Relaxed structures: P213 FeSi(110) on Fd-3m La2Hf2O7(110)

3 cells of FeSi(110) on 1 of La2Hf2O7(110), with [1-11] along [1-10]; the film is strained by −0.4% and −0.4% in the plane and +0.3% along its normal. The learned potential PET-MAD placed the film on the substrate, for up to three pairs of terminations. DFT then relaxed up to 6 Å on each side of the interface, with the rest of the substrate held and the rest of the film rigid, and the same atoms of each slab alone.

The strained slab of P213 FeSi(110) alone (96 Fe and 96 Si atoms), relaxed in r2SCAN+rVV10:
192
Lattice="7.5917 0 0 0 10.7363 0 0 0 38.4" pbc="T T F"
Si 0.164 0.135 6.97
Si 2.695 3.714 6.97
Si 5.225 7.293 6.97
Si 4.049 1.605 7.56
Fe 1.79 1.658 7.585
Fe 4.32 5.236 7.585
Si 6.58 5.184 7.56
Si 1.518 8.762 7.56
Fe 6.851 8.815 7.585
Fe 5.703 3.087 8.228
Fe 0.642 6.665 8.228
Fe 3.172 10.244 8.228
Fe 5.784 0.334 8.368
Fe 0.723 3.913 8.368
Fe 3.254 7.492 8.368
Si 7.478 1.87 8.946
Si 2.417 5.449 8.946
Si 4.948 9.027 8.946
Fe 3.234 3.338 9.152
Fe 5.765 6.917 9.152
Fe 0.704 10.495 9.152
Si 2.45 1.104 9.672
Si 4.981 4.683 9.672
Si 7.511 8.262 9.672
Si 5.002 1.969 10.036
Si 7.533 5.547 10.036
Si 2.471 9.126 10.036
Fe 6.876 3.427 10.613
Si 1.524 3.455 10.617
Fe 1.815 7.006 10.613
Si 4.054 7.034 10.617
Fe 4.346 10.584 10.613
Si 6.585 10.613 10.617
Fe 0.675 1.258 11.336
Fe 3.205 4.837 11.336
Fe 5.736 8.415 11.336
Fe 3.22 2.141 11.504
Fe 5.75 5.72 11.504
Fe 0.689 9.299 11.504
Si 2.458 0.099 12.178
Fe 5.741 1.56 12.187
Si 4.989 3.677 12.178
Fe 0.679 5.139 12.187
Si 7.519 7.256 12.178
Fe 3.21 8.718 12.187
Si 7.52 2.876 12.749
Si 2.459 6.455 12.749
Si 4.99 10.034 12.749
Si 7.522 0.193 13.17
Si 2.461 3.771 13.17
Si 4.992 7.35 13.17
Fe 1.822 1.651 13.737
Si 4.066 1.656 13.739
Fe 4.352 5.23 13.737
Si 6.597 5.234 13.739
Si 1.536 8.813 13.739
Fe 6.883 8.809 13.737
Fe 5.74 3.038 14.447
Fe 0.679 6.617 14.447
Fe 3.21 10.195 14.447
Fe 5.74 0.353 14.595
Fe 0.679 3.932 14.595
Fe 3.21 7.511 14.595
Si 7.524 1.889 15.3
Fe 3.207 3.353 15.302
Si 2.463 5.468 15.3
Fe 5.737 6.932 15.302
Si 4.994 9.047 15.3
Fe 0.676 10.51 15.302
Si 2.459 1.087 15.87
Si 4.99 4.665 15.87
Si 7.52 8.244 15.87
Si 4.992 1.982 16.291
Si 7.522 5.561 16.291
Si 2.461 9.139 16.291
Si 1.536 3.445 16.86
Fe 6.883 3.441 16.858
Fe 1.822 7.019 16.858
Si 4.066 7.024 16.86
Fe 4.352 10.598 16.858
Si 6.597 10.603 16.86
Fe 0.679 1.248 17.568
Fe 3.21 4.827 17.568
Fe 5.74 8.406 17.568
Fe 3.21 2.142 17.716
Fe 5.74 5.721 17.716
Fe 0.679 9.3 17.716
Si 2.463 0.1 18.421
Fe 5.737 1.563 18.423
Si 4.994 3.679 18.421
Fe 0.676 5.142 18.423
Si 7.524 7.258 18.421
Fe 3.207 8.721 18.423
Si 7.52 2.876 18.991
Si 2.459 6.455 18.991
Si 4.99 10.034 18.991
Si 7.522 0.193 19.412
Si 2.461 3.771 19.412
Si 4.992 7.35 19.412
Fe 1.822 1.651 19.979
Si 4.066 1.656 19.981
Fe 4.352 5.23 19.979
Si 6.597 5.234 19.981
Si 1.536 8.813 19.981
Fe 6.883 8.809 19.979
Fe 5.74 3.038 20.689
Fe 0.679 6.617 20.689
Fe 3.21 10.195 20.689
Fe 5.74 0.353 20.837
Fe 0.679 3.932 20.837
Fe 3.21 7.511 20.837
Si 7.524 1.889 21.542
Fe 3.207 3.353 21.544
Si 2.463 5.468 21.542
Fe 5.737 6.932 21.544
Si 4.994 9.047 21.542
Fe 0.676 10.51 21.544
Si 2.459 1.087 22.112
Si 4.99 4.665 22.112
Si 7.52 8.244 22.112
Si 4.992 1.982 22.533
Si 7.522 5.561 22.533
Si 2.461 9.139 22.533
Si 1.536 3.445 23.102
Fe 6.883 3.441 23.099
Fe 1.822 7.019 23.099
Si 4.066 7.024 23.102
Fe 4.352 10.598 23.099
Si 6.597 10.603 23.102
Fe 0.679 1.248 23.81
Fe 3.21 4.827 23.81
Fe 5.74 8.406 23.81
Fe 3.21 2.142 23.957
Fe 5.74 5.721 23.957
Fe 0.679 9.3 23.957
Si 2.463 0.1 24.662
Fe 5.737 1.563 24.665
Si 4.994 3.679 24.662
Fe 0.676 5.142 24.665
Si 7.524 7.258 24.662
Fe 3.207 8.721 24.665
Si 7.52 2.876 25.233
Si 2.459 6.455 25.233
Si 4.99 10.034 25.233
Si 7.522 0.193 25.654
Si 2.461 3.771 25.654
Si 4.992 7.35 25.654
Fe 1.813 1.652 26.215
Si 4.059 1.652 26.214
Fe 4.343 5.231 26.215
Si 6.59 5.231 26.214
Si 1.529 8.81 26.214
Fe 6.874 8.809 26.215
Fe 5.731 3.05 26.897
Fe 0.67 6.629 26.897
Fe 3.201 10.208 26.897
Fe 5.746 0.356 27.063
Fe 0.684 3.935 27.063
Fe 3.215 7.513 27.063
Si 7.532 1.887 27.773
Fe 3.191 3.342 27.78
Si 2.471 5.466 27.773
Fe 5.722 6.921 27.78
Si 5.001 9.044 27.773
Fe 0.661 10.499 27.78
Si 2.434 1.107 28.351
Si 4.964 4.686 28.351
Si 7.495 8.265 28.351
Si 5.008 1.976 28.719
Si 7.539 5.555 28.719
Si 2.478 9.133 28.719
Fe 6.854 3.464 29.249
Fe 1.793 7.043 29.249
Fe 4.324 10.622 29.249
Si 1.548 3.41 29.468
Si 4.078 6.988 29.468
Si 6.609 10.567 29.468
Fe 0.66 1.29 30
Fe 3.191 4.869 30
Fe 5.721 8.448 30
Fe 3.285 2.123 30.161
Fe 5.816 5.702 30.161
Fe 0.754 9.281 30.161
Si 2.428 0.067 30.793
Fe 5.743 1.523 30.809
Si 4.958 3.646 30.793
Fe 0.682 5.101 30.809
Si 7.489 7.224 30.793
Fe 3.213 8.68 30.809
Si 7.444 2.996 31.386
Si 2.383 6.575 31.386
Si 4.914 10.154 31.386
